Relaxed structures from a DFT study of these cases:
- bulk tetragonal (P4mm) BaTiO3; stress-free
- bulk cubic perovskite SrRuO3; stress-free
- a shorted capacitor of tetragonal (P4mm) BaTiO3 (001) between SrO-ended SrRuO3(001) electrodes; 17 cation planes thick, ending in TiO2, cubic perovskite SrRuO3 strained to fit the film, abrupt single-domain model

They can include metastable forms, forms that only their symmetry keeps from distorting, and reference structures, such as a clean host or a free molecule. Many lattices were held, and may come from another functional. Learned potentials proposed many of the starting structures, and made any amorphous part.

A periodic stack of film and electrode (8 Ba, 36 O, 3 Ru, 4 Sr, 8 Ti and 1 Zr atoms), relaxed in r2SCAN+rVV10 with its third lattice vector free:
60
Lattice="3.9652 0 0 0 3.9652 0 0 0 48.2623" pbc="T T T"
Ba 0 0 0.001
O 1.983 0 1.957
O 0 1.983 1.957
Ti 1.983 1.983 2.068
O 1.983 1.983 3.931
Ba 0 0 4.029
O 1.983 0 5.996
O 0 1.983 5.996
Ti 1.983 1.983 6.112
O 1.983 1.983 7.971
Ba 0 0 8.067
O 1.983 0 10.035
O 0 1.983 10.035
Ti 1.983 1.983 10.15
O 1.983 1.983 12.01
Ba 0 0 12.105
O 1.983 0 14.074
O 0 1.983 14.074
Ti 1.983 1.983 14.188
O 1.983 1.983 16.049
Ba 0 0 16.145
O 1.983 0 18.116
O 0 1.983 18.116
Ti 1.983 1.983 18.232
O 1.983 1.983 20.093
Ba 0 0 20.188
O 1.983 0 22.161
O 0 1.983 22.161
Ti 1.983 1.983 22.277
O 1.983 1.983 24.137
Ba 0 0 24.233
O 1.983 0 26.21
O 0 1.983 26.21
Ti 1.983 1.983 26.323
O 1.983 1.983 28.176
Ba 0 0 28.286
O 1.983 0 30.321
O 0 1.983 30.321
Zr 1.983 1.983 30.523
O 1.983 1.983 32.548
Sr 0 0 32.74
O 1.983 0 34.498
O 0 1.983 34.498
Ru 1.983 1.983 34.568
O 1.983 1.983 36.519
Sr 0 0 36.569
O 1.983 0 38.443
O 0 1.983 38.443
Ru 1.983 1.983 38.462
Sr 0 0 40.429
O 1.983 1.983 40.383
O 1.983 0 42.319
O 0 1.983 42.319
Ru 1.983 1.983 42.362
O 1.983 1.983 44.277
Sr 0 0 44.365
O 1.983 0 46.163
O 0 1.983 46.163
Ti 1.983 1.983 46.283
O 1.983 1.983 48.162

A periodic stack of film and electrode (8 Ba, 36 O, 3 Ru, 4 Sr, 8 Ti and 1 Zr atoms), relaxed in r2SCAN+rVV10 with its third lattice vector free:
60
Lattice="3.9652 0 0 0 3.9652 0 0 0 48.1568" pbc="T T T"
Ba 0 0 0.033
O 1.983 0 1.96
O 0 1.983 1.96
Ti 1.983 1.983 2.06
O 1.983 1.983 3.942
Ba 0 0 4.039
O 1.983 0 6.003
O 0 1.983 6.003
Ti 1.983 1.983 6.109
O 1.983 1.983 7.979
Ba 0 0 8.069
O 1.983 0 10.041
O 0 1.983 10.041
Ti 1.983 1.983 10.149
O 1.983 1.983 12.017
Ba 0 0 12.104
O 1.983 0 14.076
O 0 1.983 14.076
Ti 1.983 1.983 14.185
Ba 0 0 16.138
O 1.983 1.983 16.051
O 1.983 0 18.107
O 0 1.983 18.107
Ti 1.983 1.983 18.215
O 1.983 1.983 20.082
Ba 0 0 20.17
O 1.983 0 22.14
O 0 1.983 22.14
Ti 1.983 1.983 22.248
O 1.983 1.983 24.116
Ba 0 0 24.204
O 1.983 0 26.175
O 0 1.983 26.175
Ti 1.983 1.983 26.282
Ba 0 0 28.246
O 1.983 1.983 28.15
O 1.983 0 30.223
O 0 1.983 30.223
Ti 1.983 1.983 30.294
O 1.983 1.983 32.123
Sr 0 0 32.22
O 1.983 0 34.067
O 0 1.983 34.067
Ru 1.983 1.983 34.122
Sr 0 0 36.098
O 1.983 1.983 36.068
O 1.983 0 37.999
O 0 1.983 37.999
Ru 1.983 1.983 38.017
O 1.983 1.983 39.937
Sr 0 0 39.973
O 1.983 0 41.882
O 0 1.983 41.882
Ru 1.983 1.983 41.914
O 1.983 1.983 43.834
Sr 0 0 43.895
O 1.983 0 45.799
O 0 1.983 45.799
Zr 1.983 1.983 46.024
O 1.983 1.983 48.105
